Relaxed structures: Pnma Ni2Si(100) on C2/c SrSiO3(11-1)

3 cells of Ni2Si(100) on 1 of SrSiO3(11-1), with [001] along [1-10]; the film is strained by +1.6% and −1.4% in the plane and +0.2% along its normal. The learned potential PET-MAD placed the film on the substrate, for up to three pairs of terminations. DFT then relaxed up to 6 Å on each side of the interface, with the rest of the substrate held and the rest of the film rigid, and the same atoms of each slab alone.

The interface (60 Ni, 72 O, 54 Si and 24 Sr atoms), relaxed in r2SCAN+rVV10:
210
Lattice="7.1017 0 0 -0.0818 10.9422 0 0 0 50.4" pbc="T T F"
O 2.866 5.192 7.309
Si 3.394 6.341 8.238
O 3.139 7.919 8.21
O 5.063 6.262 8.477
Sr 1.751 3.675 8.785
Sr 5.389 8.805 8.837
O 0.516 9.973 9.075
O 6.81 4.489 9.445
Si 6.014 5.825 9.741
O 2.726 5.9 9.76
O 0.778 1.711 9.974
Si 0.359 0.181 10.128
O 6.703 7.186 10.242
O 5.786 0.215 10.362
Sr 1.844 8.245 10.427
Sr 5.508 2.799 10.76
O 5.002 5.372 10.997
O 4.089 9.213 11.018
O 3.049 3.68 11.077
Si 3.348 5.262 11.144
Si 4.751 10.546 11.596
O 0.933 10.626 11.591
O 4.061 0.874 12.158
O 2.963 6.241 12.327
Sr 1.945 1.974 12.51
Sr 5.394 7.397 12.638
O 5.778 10.067 12.815
O 6.55 2.956 12.862
Si 0.339 10.011 13.029
O 0.718 8.472 13.1
O 6.49 5.61 13.888
Si 6.874 4.065 13.959
O 0.755 0.148 14.164
O 1.429 4.017 14.179
Sr 1.819 6.657 14.385
Sr 5.349 1.146 14.483
O 4.256 7.715 14.774
O 3.203 2.249 14.895
Si 2.445 3.549 15.421
O 6.235 3.499 15.394
O 4.216 10.338 15.828
Si 3.869 8.786 15.886
O 3.139 4.88 15.961
O 2.214 8.689 16.079
Sr 1.861 0.386 16.357
Sr 5.371 5.857 16.357
O 1.425 3.025 16.635
Si 6.872 2.928 16.828
O 0.5 6.833 16.753
O 6.525 1.375 16.887
Si 1.194 8.165 17.293
O 4.506 8.214 17.32
O 0.436 9.464 17.819
O 6.485 3.998 17.94
Sr 5.392 10.568 18.231
Sr 1.82 5.056 18.329
O 2.211 7.697 18.535
O 2.966 0.623 18.55
O 4.251 6.104 18.826
Si 3.867 7.649 18.755
O 2.921 3.267 19.585
Si 3.306 1.722 19.657
O 4.962 1.674 19.877
O 4.207 8.748 19.861
Sr 5.352 4.315 20.083
Sr 1.699 9.745 20.181
O 0.688 5.372 20.472
O 6.655 10.849 20.593
O 2.666 1.157 21.092
Si 5.978 1.206 21.118
O 0.648 7.995 21.525
Si 0.301 6.443 21.584
O 6.672 2.537 21.659
O 5.747 6.346 21.777
Sr 1.802 3.514 22.055
Sr 5.312 8.985 22.055
O 4.958 0.682 22.332
Si 3.303 0.585 22.526
O 4.033 4.491 22.45
O 2.874 9.975 22.584
Si 4.727 5.822 22.991
O 0.937 5.872 23.017
O 3.969 7.122 23.516
O 2.916 1.656 23.638
Sr 1.823 8.225 23.928
Sr 5.353 2.713 24.027
O 5.744 5.354 24.233
O 6.417 9.223 24.248
O 0.682 3.761 24.524
Si 0.298 5.306 24.453
O 6.438 0.905 25.314
Si 6.762 10.309 25.366
O 0.634 6.405 25.564
O 1.317 10.254 25.609
Sr 1.78 1.984 25.767
O 4.02 3.344 25.863
Sr 5.202 7.337 25.913
O 3.091 8.479 26.306
O 6.158 9.739 26.824
Si 2.349 9.784 26.835
Si 3.71 4.126 27.198
O 3.126 0.159 27.401
O 2.057 4.021 27.441
O 4.085 5.666 27.458
Sr 1.64 6.549 27.734
Sr 5.381 1.04 27.852
O 0.461 2.066 28.147
O 1.368 9.248 28.089
O 6.452 7.62 28.241
Si 6.816 9.161 28.233
O 4.242 3.123 28.388
Si 1.041 3.468 28.658
O 0.212 4.771 29.007
O 6.439 10.218 29.374
Sr 1.857 0.321 29.829
Sr 5.501 6.088 29.793
O 2.042 2.985 29.936
Si 3.726 2.951 29.942
O 4.146 1.432 30.261
O 4.296 4.261 30.596
Ni 6.141 10.118 31.27
Ni 0.974 2.846 31.901
Ni 0.861 6.494 31.991
Ni 4.572 1.019 32.15
Ni 4.588 8.38 32.252
Ni 4.58 4.607 32.395
Si 6.941 0.944 32.677
Si 6.885 8.425 32.667
Si 6.918 4.643 32.794
Si 3.39 6.535 32.828
Ni 2.096 8.351 32.928
Ni 2.141 1.009 33.041
Si 3.377 10.151 33.012
Ni 2.141 4.685 33.102
Si 3.438 2.821 33.29
Ni 5.726 6.534 33.445
Ni 5.8 2.769 33.517
Ni 5.611 10.174 33.593
Ni 0.974 10.128 34.154
Ni 1.083 2.842 34.267
Ni 1.08 6.514 34.31
Ni 4.089 0.98 34.633
Ni 4.053 4.731 34.692
Ni 3.991 8.322 34.659
Ni 6.577 4.678 35.134
Ni 6.557 8.328 35.107
Ni 6.627 1.008 35.151
Si 1.818 0.995 35.43
Si 1.764 8.344 35.407
Si 1.786 4.684 35.459
Si 5.322 2.848 35.737
Si 5.276 6.515 35.695
Si 5.276 10.127 35.813
Ni 3.035 2.84 36.08
Ni 2.987 6.517 36.128
Ni 2.976 10.142 36.111
Ni 0.475 2.85 36.633
Ni 0.415 6.504 36.649
Ni 0.44 10.136 36.624
Ni 4.755 1.034 37.072
Ni 4.736 4.677 37.075
Ni 4.703 8.3 37.082
Ni 2.204 1.025 37.731
Ni 2.177 4.672 37.731
Ni 2.15 8.32 37.731
Si 6.999 1.022 37.916
Si 6.972 4.67 37.916
Si 6.944 8.317 37.916
Si 3.435 2.846 38.328
Si 3.408 6.493 38.328
Si 3.38 10.141 38.328
Ni 5.746 2.85 38.523
Ni 5.719 6.498 38.523
Ni 5.692 10.145 38.523
Ni 1.119 2.844 39.09
Ni 1.092 6.492 39.09
Ni 1.065 10.139 39.09
Ni 4.185 1.027 39.521
Ni 4.158 4.674 39.521
Ni 4.13 8.322 39.521
Ni 6.622 1.024 40.201
Ni 6.595 4.671 40.201
Ni 6.568 8.319 40.201
Si 1.835 1.021 40.3
Si 1.808 4.669 40.3
Si 1.78 8.316 40.3
Ni 3.06 2.848 40.817
Si 5.39 2.844 40.832
Ni 3.033 6.496 40.817
Si 5.363 6.491 40.832
Ni 3.006 10.143 40.817
Si 5.335 10.139 40.832
Ni 0.638 2.848 41.583
Ni 0.611 6.495 41.583
Ni 0.584 10.143 41.583
Ni 4.543 1.016 42.009
Ni 4.516 4.664 42.009
Ni 4.488 8.311 42.009
Ni 2.149 1.018 42.562
Ni 2.122 4.666 42.562
Ni 2.095 8.313 42.562
Si 6.927 1.025 42.699
Si 6.9 4.672 42.699
Si 6.873 8.32 42.699
Si 3.424 2.844 43.088
Si 3.397 6.491 43.088
Si 3.37 10.139 43.088
Ni 5.712 2.844 43.152
Ni 5.685 6.491 43.152
Ni 5.658 10.139 43.152

The strained slab of Pnma Ni2Si(100) alone (60 Ni and 30 Si atoms), relaxed in r2SCAN+rVV10:
90
Lattice="7.1017 0 0 -0.0818 10.9422 0 0 0 25.6" pbc="T T F"
Ni 0.917 2.835 7.175
Ni 0.889 6.483 7.175
Ni 0.862 10.13 7.175
Ni 4.661 1.013 7.477
Ni 4.635 4.661 7.477
Ni 4.607 8.308 7.477
Si 6.947 1.01 7.961
Si 3.411 2.837 8.009
Si 6.92 4.657 7.961
Si 3.385 6.484 8.013
Si 6.892 8.305 7.961
Si 3.357 10.131 8.011
Ni 2.181 1.011 8.262
Ni 2.154 4.658 8.262
Ni 2.126 8.305 8.262
Ni 5.734 2.833 8.685
Ni 5.707 6.481 8.685
Ni 5.68 10.129 8.685
Ni 1.093 2.829 9.514
Ni 1.066 6.476 9.514
Ni 1.039 10.123 9.514
Ni 4.075 1.008 9.873
Ni 4.047 4.655 9.873
Ni 4.02 8.302 9.873
Ni 6.61 1.009 10.347
Ni 6.582 4.656 10.348
Ni 6.555 8.303 10.348
Si 1.834 1.007 10.658
Si 1.807 4.654 10.658
Si 1.78 8.302 10.658
Si 5.299 2.83 10.918
Si 5.272 6.478 10.919
Si 5.245 10.125 10.919
Ni 3.028 2.834 11.337
Ni 3.001 6.481 11.337
Ni 2.974 10.128 11.338
Ni 0.452 2.834 11.869
Ni 0.425 6.481 11.869
Ni 0.398 10.129 11.869
Ni 4.762 1.006 12.295
Ni 4.735 4.654 12.295
Ni 4.708 8.301 12.295
Ni 2.2 1.008 12.955
Ni 2.173 4.656 12.955
Ni 2.146 8.303 12.955
Si 6.995 1.006 13.14
Si 6.968 4.653 13.14
Si 6.941 8.301 13.14
Si 3.431 2.829 13.553
Si 3.404 6.477 13.553
Si 3.377 10.124 13.553
Ni 5.742 2.834 13.747
Ni 5.715 6.481 13.747
Ni 5.688 10.129 13.747
Ni 1.116 2.828 14.315
Ni 1.088 6.475 14.315
Ni 1.061 10.123 14.315
Ni 4.181 1.01 14.746
Ni 4.154 4.658 14.746
Ni 4.127 8.305 14.746
Ni 6.619 1.008 15.426
Ni 6.591 4.655 15.426
Ni 6.564 8.302 15.426
Si 1.831 1.005 15.524
Si 1.804 4.652 15.524
Si 1.777 8.3 15.524
Ni 3.057 2.832 16.041
Ni 3.029 6.479 16.041
Ni 3.002 10.127 16.041
Si 5.386 2.828 16.057
Si 5.359 6.475 16.057
Si 5.332 10.122 16.057
Ni 0.634 2.831 16.807
Ni 0.607 6.479 16.807
Ni 0.58 10.126 16.807
Ni 4.539 1 17.234
Ni 4.512 4.647 17.234
Ni 4.485 8.295 17.234
Ni 2.145 1.002 17.787
Ni 2.118 4.649 17.787
Ni 2.091 8.296 17.787
Si 6.923 1.008 17.923
Si 6.896 4.656 17.923
Si 6.869 8.303 17.923
Si 3.42 2.827 18.312
Si 3.393 6.475 18.312
Si 3.366 10.122 18.312
Ni 5.709 2.827 18.376
Ni 5.681 6.475 18.376
Ni 5.654 10.122 18.376

The interface (60 Ni, 72 O, 54 Si and 24 Sr atoms), relaxed in r2SCAN+rVV10:
210
Lattice="7.1017 0 0 -0.0818 10.9422 0 0 0 50.4" pbc="T T F"
O 2.866 5.192 7.095
Si 3.394 6.341 8.024
O 3.139 7.919 7.996
O 5.063 6.262 8.263
Sr 1.751 3.675 8.571
Sr 5.389 8.805 8.623
O 0.516 9.973 8.861
O 6.81 4.489 9.231
Si 6.014 5.825 9.527
O 2.726 5.9 9.546
O 0.778 1.711 9.76
Si 0.359 0.181 9.914
O 6.703 7.186 10.028
O 5.786 0.215 10.148
Sr 1.844 8.245 10.213
Sr 5.508 2.799 10.545
O 5.002 5.372 10.783
O 4.089 9.213 10.804
O 3.049 3.68 10.863
Si 3.348 5.262 10.93
Si 4.751 10.546 11.382
O 0.933 10.626 11.377
O 4.061 0.874 11.944
O 2.963 6.241 12.113
Sr 1.945 1.974 12.296
Sr 5.394 7.397 12.423
O 6.55 2.956 12.648
O 5.778 10.067 12.601
Si 0.339 10.011 12.815
O 0.718 8.472 12.886
Si 6.874 4.065 13.745
O 6.49 5.61 13.674
O 0.755 0.148 13.95
O 1.429 4.017 13.965
Sr 1.819 6.657 14.171
Sr 5.349 1.146 14.269
O 4.256 7.715 14.56
O 3.203 2.249 14.681
Si 2.445 3.549 15.207
O 6.235 3.499 15.18
O 4.216 10.338 15.613
O 3.139 4.88 15.747
Si 3.869 8.786 15.672
O 2.214 8.689 15.865
Sr 1.861 0.386 16.143
Sr 5.371 5.857 16.143
O 1.425 3.025 16.421
O 0.5 6.833 16.539
Si 6.872 2.928 16.614
O 6.525 1.375 16.672
Si 1.194 8.165 17.079
O 4.506 8.214 17.106
O 0.436 9.464 17.605
O 6.485 3.998 17.726
Sr 5.392 10.568 18.017
Sr 1.82 5.056 18.115
O 2.966 0.623 18.336
O 2.211 7.697 18.321
Si 3.867 7.649 18.541
O 4.251 6.104 18.612
Si 3.306 1.722 19.442
O 2.921 3.267 19.371
O 4.207 8.748 19.647
O 4.962 1.674 19.663
Sr 5.352 4.315 19.869
Sr 1.699 9.745 19.967
O 0.688 5.372 20.257
O 6.655 10.849 20.379
O 2.666 1.157 20.878
Si 5.978 1.206 20.904
O 0.648 7.995 21.311
O 6.672 2.537 21.445
Si 0.301 6.443 21.37
O 5.747 6.346 21.563
Sr 1.802 3.514 21.841
Sr 5.312 8.985 21.841
O 4.958 0.682 22.118
O 4.033 4.491 22.236
Si 3.303 0.585 22.311
O 2.874 9.975 22.37
Si 4.727 5.822 22.777
O 0.937 5.872 22.803
O 3.969 7.122 23.302
O 2.916 1.656 23.424
Sr 1.823 8.225 23.714
Sr 5.353 2.713 23.813
O 5.744 5.354 24.018
O 6.417 9.223 24.034
Si 0.298 5.306 24.239
O 0.682 3.761 24.31
O 6.456 0.919 25.052
Si 6.751 10.32 25.141
O 0.635 6.411 25.341
O 1.304 10.263 25.392
Sr 1.766 1.958 25.563
Sr 5.207 7.416 25.664
O 4.279 3.103 25.955
O 3.081 8.514 26.101
O 6.101 9.73 26.554
Si 2.307 9.798 26.644
Si 3.825 4.136 27.069
O 4.103 5.713 27.098
O 3.042 0.191 27.227
O 2.177 3.971 27.192
Sr 1.649 6.606 27.476
Sr 5.303 1.143 27.626
O 1.304 9.213 27.85
O 0.399 2.151 27.852
Si 6.729 9.206 28.011
O 6.364 7.653 28.065
Si 1.106 3.479 28.387
O 4.441 3.572 28.517
O 0.355 4.827 28.745
O 6.391 10.344 29.049
Sr 5.474 5.904 29.413
Sr 1.552 0.39 29.565
O 2.106 2.875 29.576
Si 3.706 2.995 29.878
O 4.327 1.551 30.111
O 3.826 4.283 30.893
Ni 5.295 0.927 31.8
Ni 5.35 8.11 31.932
Ni 5.483 4.451 32.059
Si 6.515 9.997 32.389
Si 3.145 8.121 32.512
Ni 0.808 8.21 32.523
Ni 0.868 0.797 32.573
Si 6.685 2.62 32.581
Ni 0.836 4.494 32.591
Si 3.134 4.479 32.575
Si 6.652 6.348 32.584
Si 3.168 0.841 32.727
Ni 4.372 9.961 33.217
Ni 4.394 6.3 33.251
Ni 4.449 2.666 33.373
Ni 1.994 2.669 33.708
Ni 1.949 6.346 33.692
Ni 1.957 9.95 33.765
Ni 6.098 0.831 34.198
Ni 6.108 4.5 34.327
Ni 6.077 8.122 34.283
Ni 3.546 8.137 34.836
Ni 3.591 4.5 34.88
Si 1.282 0.831 34.969
Ni 3.626 0.825 34.953
Si 1.269 4.502 34.97
Si 1.225 8.139 34.965
Si 4.875 6.329 35.434
Si 4.851 9.936 35.407
Si 4.893 2.677 35.529
Ni 0.092 2.651 35.666
Ni 0.071 6.317 35.691
Ni 0.032 9.964 35.677
Ni 2.567 2.673 36.225
Ni 2.557 6.313 36.223
Ni 2.522 9.939 36.246
Ni 5.545 0.822 36.688
Ni 5.511 4.513 36.72
Ni 5.469 8.144 36.706
Ni 0.951 0.84 37.318
Ni 0.924 4.488 37.318
Ni 0.896 8.135 37.318
Si 3.258 0.843 37.503
Si 3.23 4.491 37.503
Si 3.203 8.138 37.503
Si 6.794 2.667 37.915
Si 6.767 6.314 37.915
Si 6.74 9.962 37.915
Ni 4.487 2.665 38.099
Ni 4.46 6.312 38.099
Ni 4.433 9.96 38.099
Ni 2.01 2.668 38.663
Ni 1.982 6.316 38.663
Ni 1.955 9.963 38.663
Ni 6.075 0.839 39.131
Ni 6.048 4.486 39.131
Ni 6.02 8.133 39.131
Ni 3.619 0.842 39.756
Ni 3.592 4.489 39.756
Ni 3.565 8.137 39.756
Si 1.303 0.843 39.85
Si 1.276 4.491 39.85
Si 1.248 8.138 39.85
Si 4.816 2.671 40.415
Si 4.788 6.318 40.415
Si 4.761 9.966 40.415
Ni 0.03 2.664 40.458
Ni 0.003 6.311 40.458
Ni -0.024 9.959 40.458
Ni 2.512 2.664 41.083
Ni 2.485 6.311 41.083
Ni 2.458 9.958 41.083
Ni 5.576 0.853 41.623
Ni 5.549 4.5 41.623
Ni 5.521 8.147 41.623
Ni 0.882 0.845 42.078
Ni 0.854 4.492 42.078
Ni 0.827 8.139 42.078
Si 3.107 0.846 42.666
Si 3.08 4.494 42.666
Si 3.052 8.141 42.666
Ni 4.402 2.674 42.769
Si 6.713 2.669 42.757
Ni 4.375 6.321 42.769
Si 6.686 6.316 42.757
Ni 4.347 9.968 42.769
Si 6.659 9.964 42.757
Ni 1.858 2.668 43.389
Ni 1.831 6.316 43.389
Ni 1.804 9.963 43.389

The strained slab of Pnma Ni2Si(100) alone (60 Ni and 30 Si atoms), relaxed in r2SCAN+rVV10:
90
Lattice="7.1017 0 0 -0.0818 10.9422 0 0 0 25.6" pbc="T T F"
Ni 5.441 0.857 7.046
Ni 5.413 4.505 7.045
Ni 5.386 8.153 7.045
Ni 0.896 0.864 7.688
Si 3.221 0.855 7.672
Si 6.668 2.683 7.668
Ni 0.869 4.511 7.688
Si 3.194 4.502 7.672
Si 6.641 6.331 7.666
Si 3.167 8.15 7.672
Ni 0.842 8.158 7.688
Si 6.614 9.978 7.668
Ni 4.445 2.681 8.344
Ni 4.418 6.328 8.344
Ni 4.391 9.976 8.345
Ni 2.014 2.69 8.837
Ni 1.987 6.337 8.837
Ni 1.959 9.984 8.837
Ni 6.149 0.858 9.376
Ni 6.121 4.505 9.376
Ni 6.094 8.152 9.376
Ni 3.629 0.857 9.967
Ni 3.602 4.504 9.967
Ni 3.574 8.151 9.967
Si 1.305 0.861 10.073
Si 1.277 4.509 10.073
Si 1.25 8.156 10.073
Si 4.913 2.683 10.533
Si 4.886 6.331 10.533
Si 4.858 9.978 10.533
Ni 0.101 2.681 10.781
Ni 0.074 6.329 10.782
Ni 0.047 9.976 10.781
Ni 2.597 2.678 11.328
Ni 2.57 6.325 11.328
Ni 2.542 9.973 11.328
Ni 5.537 0.862 11.805
Ni 5.509 4.509 11.805
Ni 5.482 8.156 11.805
Ni 0.959 0.857 12.418
Ni 0.931 4.504 12.418
Ni 0.904 8.152 12.418
Si 3.265 0.86 12.603
Si 3.238 4.507 12.603
Si 3.211 8.155 12.603
Si 6.802 2.683 13.015
Si 6.775 6.331 13.015
Si 6.748 9.978 13.015
Ni 4.495 2.681 13.199
Ni 4.468 6.329 13.199
Ni 4.441 9.976 13.199
Ni 2.017 2.685 13.764
Ni 1.99 6.332 13.764
Ni 1.963 9.979 13.764
Ni 6.082 0.855 14.231
Ni 6.055 4.502 14.231
Ni 6.028 8.15 14.231
Ni 3.627 0.858 14.856
Ni 3.6 4.506 14.856
Ni 3.573 8.153 14.856
Si 1.311 0.86 14.95
Si 1.284 4.507 14.95
Si 1.256 8.155 14.95
Si 4.824 2.687 15.515
Si 4.796 6.335 15.515
Si 4.769 9.982 15.515
Ni 0.038 2.68 15.558
Ni 0.011 6.328 15.558
Ni -0.016 9.975 15.558
Ni 2.52 2.68 16.183
Ni 2.493 6.327 16.183
Ni 2.465 9.975 16.183
Ni 5.584 0.869 16.724
Ni 5.556 4.516 16.724
Ni 5.529 8.164 16.724
Ni 0.889 0.861 17.178
Ni 0.862 4.508 17.178
Ni 0.835 8.156 17.178
Si 3.115 0.863 17.766
Si 3.087 4.51 17.766
Si 3.06 8.158 17.766
Ni 4.41 2.69 17.869
Si 6.721 2.685 17.857
Ni 4.382 6.337 17.869
Si 6.694 6.333 17.857
Ni 4.355 9.985 17.869
Si 6.667 9.98 17.857
Ni 1.866 2.685 18.489
Ni 1.839 6.332 18.489
Ni 1.812 9.98 18.489

The interface (60 Ni, 72 O, 54 Si and 24 Sr atoms), relaxed in r2SCAN+rVV10:
210
Lattice="7.1017 0 0 -0.0818 10.9422 0 0 0 50.4" pbc="T T F"
O 2.866 5.192 7.048
O 3.139 7.919 7.949
Si 3.394 6.341 7.977
O 5.063 6.262 8.215
Sr 1.751 3.675 8.523
Sr 5.389 8.805 8.576
O 0.516 9.973 8.814
O 6.81 4.489 9.184
Si 6.014 5.825 9.48
O 2.726 5.9 9.499
O 0.778 1.711 9.712
Si 0.359 0.181 9.867
O 6.703 7.186 9.981
O 5.786 0.215 10.101
Sr 1.844 8.245 10.166
Sr 5.508 2.799 10.498
O 5.002 5.372 10.736
O 3.049 3.68 10.816
O 4.089 9.213 10.757
Si 3.348 5.262 10.883
Si 4.751 10.546 11.335
O 0.933 10.626 11.329
O 4.061 0.874 11.896
O 2.963 6.241 12.066
Sr 1.945 1.974 12.249
Sr 5.394 7.397 12.376
O 6.55 2.956 12.601
O 5.778 10.067 12.554
O 0.718 8.472 12.838
Si 0.339 10.011 12.767
O 6.49 5.61 13.626
Si 6.874 4.065 13.698
O 0.755 0.148 13.902
O 1.429 4.017 13.918
Sr 1.819 6.657 14.124
Sr 5.349 1.146 14.222
O 4.256 7.715 14.513
O 3.203 2.249 14.634
O 6.235 3.499 15.133
Si 2.445 3.549 15.159
Si 3.869 8.786 15.625
O 4.216 10.338 15.566
O 3.139 4.88 15.7
O 2.214 8.689 15.818
Sr 1.861 0.386 16.096
Sr 5.371 5.857 16.096
O 1.425 3.025 16.374
O 0.5 6.833 16.491
O 6.525 1.375 16.625
Si 6.872 2.928 16.567
Si 1.194 8.165 17.032
O 4.506 8.214 17.058
O 0.436 9.464 17.557
O 6.485 3.998 17.679
Sr 5.392 10.568 17.969
Sr 1.82 5.056 18.068
O 2.966 0.623 18.289
O 2.211 7.697 18.274
Si 3.867 7.649 18.494
O 4.251 6.104 18.565
O 2.921 3.267 19.324
Si 3.306 1.722 19.395
O 4.962 1.674 19.615
O 4.207 8.748 19.6
Sr 5.352 4.315 19.821
Sr 1.699 9.745 19.92
O 0.688 5.372 20.21
O 6.655 10.849 20.332
O 2.666 1.157 20.831
Si 5.978 1.206 20.857
Si 0.301 6.443 21.323
O 0.648 7.995 21.264
O 6.672 2.537 21.398
O 5.747 6.346 21.516
Sr 1.802 3.514 21.793
Sr 5.312 8.985 21.793
O 4.958 0.682 22.071
O 4.033 4.491 22.189
Si 3.303 0.585 22.264
O 2.874 9.975 22.323
Si 4.727 5.822 22.73
O 0.937 5.872 22.756
O 3.969 7.122 23.255
O 2.916 1.656 23.377
Sr 1.823 8.225 23.667
Sr 5.353 2.713 23.765
O 5.744 5.354 23.971
O 6.417 9.223 23.987
Si 0.298 5.306 24.192
O 0.682 3.761 24.263
O 6.451 0.906 25.014
Si 6.762 10.306 25.096
O 0.639 6.404 25.302
O 1.313 10.253 25.351
Sr 1.775 1.969 25.524
Sr 5.203 7.36 25.696
O 4.232 3.15 25.854
O 3.076 8.497 26.099
O 6.107 9.713 26.502
Si 2.31 9.8 26.62
Si 3.807 4.081 27.071
O 3.055 0.203 27.165
O 2.143 4.004 27.166
O 4.153 5.638 27.237
Sr 5.325 1.114 27.422
Sr 1.644 6.606 27.474
O 0.377 2.161 27.771
O 1.302 9.255 27.834
Si 6.73 9.24 27.98
O 6.377 7.686 28.052
Si 1.023 3.513 28.319
O 4.325 3.22 28.41
O 0.228 4.84 28.65
O 6.357 10.395 28.987
Sr 1.505 0.419 29.613
O 1.973 2.972 29.577
Sr 5.535 6.082 29.588
Si 3.572 3.034 29.849
O 3.966 1.564 30.408
O 3.965 4.396 30.611
Si 4.333 1.059 32.072
Si 4.198 8.341 32.056
Ni 6.559 8.289 32.183
Ni 6.654 1.01 32.25
Si 4.3 4.622 32.286
Ni 6.652 4.657 32.297
Si 0.777 6.505 32.438
Si 0.746 2.83 32.623
Si 0.679 10.105 32.587
Ni 2.996 10.171 32.683
Ni 3.04 6.504 32.77
Ni 3.012 2.814 32.991
Ni 5.381 10.132 33.238
Ni 5.442 2.818 33.296
Ni 5.422 6.468 33.263
Ni 1.552 0.986 33.779
Ni 1.552 4.697 33.752
Ni 1.501 8.302 33.764
Ni 3.985 8.316 34.41
Ni 4.024 1.005 34.451
Ni 3.985 4.664 34.535
Si 6.281 8.307 34.512
Si 6.334 0.987 34.567
Si 6.314 4.673 34.57
Si 2.74 6.51 35.006
Si 2.715 10.109 34.953
Ni 0.459 2.835 35.159
Si 2.798 2.82 35.188
Ni 0.425 6.494 35.174
Ni 0.399 10.116 35.178
Ni 5.111 2.83 35.814
Ni 5.058 6.5 35.809
Ni 5.021 10.134 35.797
Ni 2.128 0.954 36.252
Ni 2.088 4.686 36.255
Ni 2.098 8.314 36.251
Ni 6.73 1.01 36.843
Ni 6.701 4.657 36.843
Ni 6.672 8.306 36.822
Si 4.418 1.007 37.034
Si 4.392 4.666 37.038
Si 4.366 8.311 37.035
Si 0.85 2.83 37.462
Si 0.823 6.477 37.462
Si 0.796 10.124 37.462
Ni 3.157 2.832 37.646
Ni 3.13 6.479 37.646
Ni 3.103 10.127 37.646
Ni 5.649 2.85 38.266
Ni 5.622 6.498 38.266
Ni 5.594 10.145 38.266
Ni 1.539 1.012 38.674
Ni 1.512 4.659 38.674
Ni 1.485 8.306 38.674
Ni 4.053 1.017 39.279
Ni 4.026 4.665 39.279
Ni 3.998 8.312 39.279
Si 6.354 1.018 39.527
Si 6.327 4.665 39.527
Si 6.299 8.313 39.527
Si 2.824 2.836 39.925
Si 2.797 6.484 39.925
Si 2.77 10.131 39.925
Ni 0.494 2.84 40.135
Ni 0.467 6.487 40.135
Ni 0.44 10.134 40.135
Ni 5.085 2.843 40.697
Ni 5.058 6.491 40.697
Ni 5.031 10.138 40.697
Ni 2.072 1.01 41.044
Ni 2.044 4.657 41.044
Ni 2.017 8.304 41.044
Ni 6.748 1.016 41.784
Ni 6.72 4.663 41.784
Ni 6.693 8.311 41.784
Ni 3.17 2.838 42.313
Ni 3.142 6.485 42.313
Ni 3.115 10.133 42.313
Si 4.462 1.017 42.387
Si 4.435 4.664 42.387
Si 4.408 8.311 42.387
Si 0.835 2.838 42.497
Si 0.808 6.486 42.497
Si 0.78 10.133 42.497
Ni 5.668 2.842 43.049
Ni 5.64 6.49 43.049
Ni 5.613 10.137 43.049
Ni 1.853 1.015 43.363
Ni 1.826 4.663 43.363
Ni 1.798 8.31 43.363

The strained slab of Pnma Ni2Si(100) alone (60 Ni and 30 Si atoms), relaxed in r2SCAN+rVV10:
90
Lattice="7.1017 0 0 -0.0818 10.9422 0 0 0 25.6" pbc="T T F"
Si 4.299 0.994 7.212
Ni 6.623 0.992 7.235
Si 4.272 4.641 7.212
Ni 6.596 4.639 7.235
Si 4.245 8.289 7.212
Ni 6.569 8.286 7.235
Si 0.721 2.819 7.666
Si 0.694 6.466 7.666
Si 0.666 10.114 7.665
Ni 3.04 2.814 7.762
Ni 3.013 6.462 7.762
Ni 2.986 10.109 7.762
Ni 5.441 2.813 8.297
Ni 5.414 6.46 8.297
Ni 5.387 10.107 8.297
Ni 1.55 0.995 8.775
Ni 1.523 4.642 8.775
Ni 1.495 8.29 8.775
Ni 4.012 0.993 9.499
Ni 3.984 4.641 9.499
Ni 3.957 8.288 9.499
Si 6.327 0.992 9.559
Si 6.299 4.639 9.559
Si 6.272 8.287 9.559
Si 2.747 2.813 10.018
Si 2.719 6.461 10.018
Si 2.692 10.108 10.018
Ni 0.432 2.818 10.2
Ni 0.405 6.465 10.2
Ni 0.377 10.113 10.2
Ni 5.071 2.821 10.822
Ni 5.043 6.468 10.822
Ni 5.016 10.115 10.822
Ni 2.112 0.987 11.259
Ni 2.085 4.634 11.259
Ni 2.058 8.281 11.259
Ni 6.705 0.992 11.855
Ni 6.678 4.64 11.855
Ni 6.65 8.287 11.855
Si 4.394 0.995 12.051
Si 4.367 4.642 12.051
Si 4.34 8.29 12.051
Si 0.826 2.811 12.477
Si 0.799 6.458 12.477
Si 0.772 10.106 12.477
Ni 3.133 2.813 12.661
Ni 3.106 6.461 12.661
Ni 3.079 10.108 12.661
Ni 5.625 2.832 13.281
Ni 5.598 6.479 13.281
Ni 5.571 10.127 13.281
Ni 1.515 0.993 13.689
Ni 1.488 4.64 13.689
Ni 1.461 8.288 13.689
Ni 4.029 0.999 14.294
Ni 4.002 4.646 14.294
Ni 3.974 8.293 14.294
Si 6.33 0.999 14.542
Si 6.303 4.646 14.542
Si 6.275 8.294 14.542
Si 2.801 2.817 14.94
Si 2.773 6.465 14.94
Si 2.746 10.112 14.94
Ni 0.47 2.821 15.15
Ni 0.443 6.468 15.15
Ni 0.416 10.116 15.15
Ni 5.061 2.825 15.712
Ni 5.034 6.472 15.712
Ni 5.007 10.119 15.712
Ni 2.048 0.991 16.059
Ni 2.021 4.638 16.059
Ni 1.993 8.286 16.059
Ni 6.724 0.997 16.799
Ni 6.697 4.645 16.799
Ni 6.669 8.292 16.799
Ni 3.146 2.819 17.328
Ni 3.119 6.467 17.328
Ni 3.091 10.114 17.328
Si 4.439 0.998 17.402
Si 4.412 4.645 17.402
Si 4.384 8.293 17.402
Si 0.811 2.82 17.512
Si 0.784 6.467 17.512
Si 0.757 10.114 17.512
Ni 5.644 2.824 18.064
Ni 5.616 6.471 18.064
Ni 5.589 10.118 18.064
Ni 1.829 0.997 18.378
Ni 1.802 4.644 18.378
Ni 1.774 8.291 18.378
